Relaxed structures from a DFT study of a free-standing (111) film of 5 cation layers cut from polar orthorhombic (Pca21) HfO2; polar axis c, with 1 H2O taken up on each face per 45 Å² cell

They can include metastable forms, forms that only their symmetry keeps from distorting, and reference structures, such as a clean host or a free molecule. Many lattices were held, and may come from another functional. Learned potentials proposed many of the starting structures, and made any amorphous part.

A film (4 H, 20 Hf and 42 O atoms), relaxed in r2SCAN+rVV10:
66
Lattice="7.1084 0 0 3.5377 6.319 0 0 0 30.8" pbc="T T F"
H 6.94 5.134 6.992
O 6.349 4.806 7.674
H 5.16 5.749 8.009
O 4.462 6.276 8.52
O 8.754 5.736 8.719
O 3.461 2.377 8.772
O 6.873 2.393 9.208
Hf 5.089 1.348 9.538
Hf 1.744 1.591 9.548
Hf 7.102 4.522 9.542
Hf 3.302 4.858 9.74
O 3.28 0.204 10.212
O 8.864 3.616 10.258
O 5.166 4.292 10.27
O 6.467 0.197 10.749
O 4.616 1.975 11.449
O 1.552 1.435 11.564
O 7.153 4.54 11.833
O 3.342 4.441 12.193
Hf 3.432 0.417 12.342
Hf 5.335 3.662 12.396
Hf 8.739 3.331 12.545
Hf 7.102 0.264 12.697
O 6.876 2.273 13.146
O 5.355 5.703 13.196
O 5.137 0.036 13.32
O 2.883 2.024 13.597
O 5.059 3.46 14.45
O 8.213 3.991 14.417
O 7.147 0.214 14.821
Hf 6.951 2.458 15.32
O 3.323 0.098 15.423
Hf 5.169 5.313 15.504
Hf 8.835 5.671 15.452
Hf 3.516 2.233 15.569
O 5.352 1.418 16.118
O 3.299 4.244 16.111
O 1.546 2.042 16.25
O 6.421 4.008 16.566
O 4.616 5.949 17.379
O 8.63 5.466 17.473
O 3.562 2.207 17.745
Hf 1.738 1.31 18.329
Hf 3.378 4.423 18.278
O 6.868 2.073 18.365
Hf 5.138 1.039 18.547
Hf 7.013 4.222 18.573
O 8.871 3.387 19.11
O 6.838 6.228 19.066
O 5.075 3.992 19.218
O 9.958 5.995 19.549
O 1.541 1.106 20.335
O 4.57 1.654 20.396
O 7.102 4.229 20.767
Hf 3.359 0.063 21.288
Hf 8.637 2.884 21.272
O 3.201 4.023 21.385
Hf 5.229 3.369 21.481
Hf 10.445 6.224 21.496
O 6.874 1.971 21.977
O 5.187 5.433 21.995
O 8.599 6.008 22.229
O 2.65 1.618 22.553
H 3.385 2.075 23.069
O 4.729 2.866 23.367
H 5.353 2.283 23.808

A film (4 H, 20 Hf and 42 O atoms), relaxed in r2SCAN+rVV10:
66
Lattice="7.1084 0 0 3.5377 6.319 0 0 0 31" pbc="T T F"
H 6.952 5.154 7.004
O 6.362 4.826 7.686
H 5.171 5.768 8.023
O 4.474 6.294 8.536
O 8.767 5.755 8.734
O 3.473 2.397 8.787
O 6.885 2.412 9.223
Hf 5.102 1.367 9.553
Hf 1.756 1.61 9.562
Hf 7.114 4.541 9.555
Hf 3.314 4.876 9.756
O 3.292 0.223 10.227
O 8.874 3.634 10.272
O 5.179 4.31 10.285
O 6.48 0.217 10.764
O 4.628 1.993 11.465
O 1.565 1.455 11.579
O 7.165 4.559 11.849
O 3.354 4.46 12.205
Hf 3.444 0.436 12.358
Hf 5.347 3.681 12.411
Hf 8.751 3.35 12.56
Hf 7.113 0.283 12.712
O 6.888 2.292 13.161
O 5.366 5.722 13.211
O 5.149 0.054 13.335
O 2.896 2.044 13.613
O 8.226 4.009 14.434
O 5.07 3.48 14.465
O 7.159 0.232 14.837
Hf 6.963 2.476 15.334
O 3.335 0.117 15.437
Hf 5.181 5.332 15.52
Hf 8.847 5.69 15.47
Hf 3.527 2.253 15.586
O 5.363 1.439 16.133
O 3.311 4.263 16.13
O 1.558 2.058 16.266
O 6.435 4.027 16.58
O 4.633 5.965 17.397
O 8.643 5.487 17.489
O 3.572 2.226 17.764
Hf 1.748 1.328 18.346
Hf 3.391 4.443 18.299
O 6.88 2.091 18.381
Hf 5.149 1.06 18.565
Hf 7.021 4.241 18.585
O 8.876 3.408 19.123
O 6.854 6.245 19.083
O 5.087 4.011 19.242
O 9.979 6.023 19.556
O 1.575 1.127 20.356
O 4.581 1.668 20.42
O 7.111 4.253 20.786
Hf 3.37 0.075 21.304
Hf 8.651 2.91 21.281
O 3.209 4.046 21.374
Hf 5.25 3.375 21.507
Hf 10.45 6.246 21.506
O 6.878 1.983 21.95
O 5.192 5.454 22.029
O 8.61 6.01 22.237
O 2.693 1.652 22.574
H 3.42 2.087 23.099
O 4.807 2.984 23.428
H 4.501 3.695 23.996
